Relaxed structures: Fm-3m Li2S(110) on Cmc21 Bi2GeO5(100)

4 cells of Li2S(110) on 3 of Bi2GeO5(100), with [001] along [010]; the film is strained by +0.4% and −3.1% in the plane and +0.8% along its normal. The learned potential PET-MAD placed the film on the substrate, for up to three pairs of terminations. DFT then relaxed up to 6 Å on each side of the interface, with the rest of the substrate held and the rest of the film rigid, and the same atoms of each slab alone.

The interface (36 Bi, 18 Ge, 72 Li, 90 O and 36 S atoms), relaxed in r2SCAN+rVV10:
252
Lattice="0 5.4836 0 -16.068 0 0 0 0 53.76" pbc="T T F"
O -11.58 0.635 6.64
O -6.224 0.635 6.64
O -0.868 0.635 6.64
O -14.258 4.865 6.638
O -8.902 4.865 6.638
O -3.546 4.865 6.638
Bi -13.42 1.027 7.532
Bi -8.064 1.027 7.532
Bi -2.708 1.027 7.532
Bi -10.742 4.469 7.527
Bi -5.386 4.469 7.527
Bi -0.03 4.469 7.527
O -15.335 0.476 9.019
O -9.979 0.476 9.019
O -4.623 0.476 9.019
O -12.656 5.013 9.017
O -7.3 5.013 9.017
O -1.944 5.013 9.017
O -14.799 3.139 9.848
O -9.443 3.139 9.848
O -4.087 3.139 9.848
O -12.121 2.351 9.851
O -6.765 2.351 9.851
O -1.409 2.351 9.851
Ge -15.842 1.696 10.138
Ge -10.486 1.696 10.138
Ge -5.13 1.696 10.138
Ge -13.164 3.795 10.136
Ge -7.808 3.795 10.136
Ge -2.452 3.795 10.136
O -15.706 1.156 11.785
O -10.35 1.156 11.785
O -4.994 1.156 11.785
O -13.028 4.335 11.783
O -7.672 4.335 11.783
O -2.316 4.335 11.783
Bi -13.373 1.226 12.783
Bi -8.017 1.226 12.783
Bi -2.661 1.226 12.783
Bi -16.051 4.258 12.783
Bi -10.695 4.258 12.783
Bi -5.339 4.258 12.783
O -11.929 0.052 14.053
O -6.573 0.052 14.053
O -1.217 0.052 14.053
O -14.607 2.69 14.082
O -9.251 2.69 14.082
O -3.895 2.69 14.082
O -11.929 2.794 14.082
O -6.573 2.794 14.082
O -1.217 2.794 14.082
O -14.607 5.431 14.053
O -9.251 5.431 14.053
O -3.895 5.431 14.053
Bi -16.051 1.516 15.352
Bi -10.695 1.516 15.352
Bi -5.339 1.516 15.352
Bi -13.373 3.968 15.352
Bi -8.017 3.968 15.352
Bi -2.661 3.968 15.352
O -12.938 1.806 16.465
O -7.582 1.806 16.465
O -2.226 1.806 16.465
O -15.616 3.678 16.465
O -10.26 3.678 16.465
O -4.904 3.678 16.465
O -14.936 0.492 17.985
O -9.58 0.492 17.985
O -4.224 0.492 17.985
Ge -13.224 1.027 17.985
Ge -7.868 1.027 17.985
Ge -2.512 1.027 17.985
Ge -15.902 4.457 17.985
Ge -10.546 4.457 17.985
Ge -5.19 4.457 17.985
O -12.258 4.992 17.985
O -6.902 4.992 17.985
O -1.546 4.992 17.985
O -12.938 1.806 19.505
O -7.582 1.806 19.505
O -2.226 1.806 19.505
O -15.616 3.678 19.505
O -10.26 3.678 19.505
O -4.904 3.678 19.505
Bi -16.051 1.516 20.619
Bi -10.695 1.516 20.619
Bi -5.339 1.516 20.619
Bi -13.373 3.968 20.619
Bi -8.017 3.968 20.619
Bi -2.661 3.968 20.619
O -11.929 0.052 21.918
O -6.573 0.052 21.918
O -1.217 0.052 21.918
O -14.607 2.69 21.889
O -9.251 2.69 21.889
O -3.895 2.69 21.889
O -11.929 2.794 21.889
O -6.573 2.794 21.889
O -1.217 2.794 21.889
O -14.607 5.431 21.918
O -9.251 5.431 21.918
O -3.895 5.431 21.918
Bi -13.373 1.226 23.188
Bi -8.017 1.226 23.188
Bi -2.661 1.226 23.188
Bi -16.051 4.258 23.188
Bi -10.695 4.258 23.188
Bi -5.339 4.258 23.188
O -4.925 0.94 24.25
O -12.959 4.543 24.249
O -15.664 1.01 24.274
O -10.286 0.977 24.291
O -7.63 4.474 24.275
O -2.252 4.506 24.291
Ge -5.212 1.687 25.774
Ge -15.883 1.75 25.828
O -6.899 2.209 25.831
O -14.933 3.274 25.83
Ge -7.849 3.733 25.829
Ge -13.246 3.796 25.774
Ge -10.531 1.685 25.851
O -12.228 2.323 25.866
O -1.512 2.303 25.942
O -9.546 3.181 25.943
O -4.194 3.16 25.866
Ge -2.497 3.798 25.85
O -4.906 0.794 27.239
O -12.939 4.689 27.238
O -10.354 0.77 27.305
O -15.451 0.886 27.256
O -7.417 4.597 27.257
O -2.32 4.713 27.305
Bi -13.278 1.131 28.287
Bi -5.244 4.352 28.286
Bi -2.758 1.217 28.477
Bi -10.792 4.267 28.477
Bi -7.973 0.96 28.854
Bi -16.007 4.523 28.854
O -11.969 0.054 29.579
O -3.935 5.429 29.579
O -14.5 0.22 29.719
O -6.466 5.263 29.719
O -1.313 0.311 29.757
O -9.348 5.172 29.757
Li -10.59 0.755 30.767
Li -5.337 0.95 30.772
Li -13.371 4.532 30.772
Li -2.556 4.727 30.767
S -3.672 2.669 30.942
S -11.706 2.813 30.942
S -7.662 2.427 31.047
S -15.695 3.056 31.047
Li -13.963 1.49 31.149
Li -5.929 3.992 31.148
Li -1.42 1.557 31.191
Li -9.454 3.926 31.191
Li -7.724 1.213 33.035
Li -15.758 4.269 33.035
S -13.717 0.114 33.101
S -1.716 0.079 33.108
Li -11.698 1.417 33.117
Li -3.728 1.356 33.068
Li -11.762 4.126 33.068
Li -3.664 4.065 33.117
S -9.751 5.404 33.108
S -5.683 5.368 33.101
Li -15.747 1.458 33.19
Li -7.713 4.023 33.19
Li -9.729 1.331 35.103
Li -5.706 1.318 35.094
Li -13.733 1.415 35.139
Li -1.705 1.398 35.128
S -7.717 2.683 35.12
S -3.703 2.728 35.117
S -15.751 2.798 35.12
S -11.737 2.754 35.117
Li -9.739 4.084 35.128
Li -5.699 4.067 35.139
Li -13.74 4.164 35.094
Li -1.695 4.151 35.103
Li -15.752 1.37 37.142
Li -11.735 1.37 37.142
Li -7.718 1.37 37.142
Li -3.701 1.37 37.142
Li -15.752 4.112 37.142
Li -11.735 4.112 37.142
Li -7.718 4.112 37.142
Li -3.701 4.112 37.142
S -13.744 5.483 37.142
S -9.727 5.483 37.142
S -5.71 5.483 37.142
S -1.693 5.483 37.142
Li -13.744 1.37 39.158
Li -9.727 1.37 39.158
Li -5.71 1.37 39.158
Li -1.693 1.37 39.158
S -15.752 2.741 39.158
S -11.735 2.741 39.158
S -7.718 2.741 39.158
S -3.701 2.741 39.158
Li -13.744 4.112 39.158
Li -9.727 4.112 39.158
Li -5.71 4.112 39.158
Li -1.693 4.112 39.158
Li -15.752 1.37 41.175
Li -11.735 1.37 41.175
Li -7.718 1.37 41.175
Li -3.701 1.37 41.175
Li -15.752 4.112 41.175
Li -11.735 4.112 41.175
Li -7.718 4.112 41.175
Li -3.701 4.112 41.175
S -13.744 5.483 41.175
S -9.727 5.483 41.175
S -5.71 5.483 41.175
S -1.693 5.483 41.175
Li -13.742 1.373 43.179
Li -9.725 1.373 43.179
Li -5.708 1.373 43.179
Li -1.691 1.373 43.179
S -15.751 2.741 43.165
S -11.734 2.741 43.165
S -7.717 2.741 43.165
S -3.7 2.741 43.165
Li -13.744 4.111 43.178
Li -9.727 4.111 43.178
Li -5.71 4.111 43.178
Li -1.693 4.111 43.178
S -13.742 0 45.213
S -9.726 0 45.213
S -5.708 0 45.213
S -1.692 0 45.213
Li -15.752 1.389 45.185
Li -11.735 1.389 45.185
Li -7.718 1.389 45.185
Li -3.701 1.389 45.185
Li -15.751 4.096 45.186
Li -11.734 4.096 45.186
Li -7.717 4.096 45.186
Li -3.7 4.096 45.186
Li -13.741 1.5 47.105
Li -9.724 1.5 47.105
Li -5.707 1.5 47.105
Li -1.69 1.5 47.105
Li -13.742 3.98 47.098
Li -9.725 3.98 47.098
Li -5.708 3.98 47.098
Li -1.691 3.98 47.098
S -15.748 2.742 47.185
S -11.731 2.742 47.185
S -7.714 2.742 47.185
S -3.697 2.742 47.185

The strained slab of Fm-3m Li2S(110) alone (72 Li and 36 S atoms), relaxed in r2SCAN+rVV10:
108
Lattice="0 5.4836 0 -16.068 0 0 0 0 30.24" pbc="T T F"
S -15.751 2.74 7.094
S -11.734 2.74 7.094
S -7.717 2.74 7.094
S -3.7 2.74 7.094
Li -13.744 1.498 7.174
Li -9.727 1.498 7.174
Li -5.71 1.498 7.174
Li -1.693 1.498 7.174
Li -13.745 3.978 7.18
Li -9.728 3.978 7.18
Li -5.711 3.978 7.18
Li -1.694 3.978 7.18
Li -15.755 1.387 9.093
Li -11.738 1.387 9.093
Li -7.721 1.387 9.093
Li -3.704 1.387 9.093
Li -15.753 4.094 9.093
Li -11.736 4.094 9.093
Li -7.719 4.094 9.093
Li -3.702 4.094 9.093
S -13.745 5.482 9.066
S -9.728 5.482 9.066
S -5.711 5.482 9.066
S -1.694 5.482 9.066
Li -13.746 1.371 11.099
Li -9.729 1.371 11.099
Li -5.712 1.371 11.099
Li -1.695 1.371 11.099
S -15.754 2.739 11.114
S -11.737 2.739 11.114
S -7.72 2.739 11.114
S -3.703 2.739 11.114
Li -13.747 4.107 11.1
Li -9.73 4.107 11.1
Li -5.713 4.107 11.1
Li -1.696 4.107 11.1
Li -15.755 1.368 13.103
Li -11.738 1.368 13.103
Li -7.721 1.368 13.103
Li -3.704 1.368 13.103
Li -15.755 4.109 13.103
Li -11.738 4.109 13.103
Li -7.721 4.109 13.103
Li -3.704 4.109 13.103
S -13.747 5.48 13.103
S -9.73 5.48 13.103
S -5.713 5.48 13.103
S -1.696 5.48 13.103
Li -13.747 1.368 15.12
Li -9.73 1.368 15.12
Li -5.713 1.368 15.12
Li -1.696 1.368 15.12
S -15.755 2.739 15.12
S -11.738 2.739 15.12
S -7.721 2.739 15.12
S -3.704 2.739 15.12
Li -13.747 4.109 15.12
Li -9.73 4.109 15.12
Li -5.713 4.109 15.12
Li -1.696 4.109 15.12
Li -15.755 1.368 17.137
Li -11.738 1.368 17.137
Li -7.721 1.368 17.137
Li -3.704 1.368 17.137
Li -15.755 4.109 17.137
Li -11.738 4.109 17.137
Li -7.721 4.109 17.137
Li -3.704 4.109 17.137
S -13.747 5.48 17.137
S -9.73 5.48 17.137
S -5.713 5.48 17.137
S -1.696 5.48 17.137
Li -13.745 1.371 19.14
Li -9.728 1.371 19.14
Li -5.711 1.371 19.14
Li -1.694 1.371 19.14
S -15.754 2.739 19.126
S -11.737 2.739 19.126
S -7.72 2.739 19.126
S -3.703 2.739 19.126
Li -13.747 4.108 19.14
Li -9.73 4.108 19.14
Li -5.713 4.108 19.14
Li -1.696 4.108 19.14
Li -15.755 1.387 21.146
Li -11.738 1.387 21.146
Li -7.721 1.387 21.146
Li -3.704 1.387 21.146
Li -15.755 4.093 21.147
Li -11.738 4.093 21.147
Li -7.721 4.093 21.147
Li -3.704 4.093 21.147
S -13.746 5.481 21.174
S -9.729 5.481 21.174
S -5.712 5.481 21.174
S -1.695 5.481 21.174
Li -13.744 1.498 23.066
Li -9.727 1.498 23.066
Li -5.71 1.498 23.066
Li -1.693 1.498 23.066
S -15.751 2.739 23.146
S -11.734 2.739 23.146
S -7.717 2.739 23.146
S -3.7 2.739 23.146
Li -13.745 3.978 23.059
Li -9.728 3.978 23.059
Li -5.711 3.978 23.059
Li -1.694 3.978 23.059
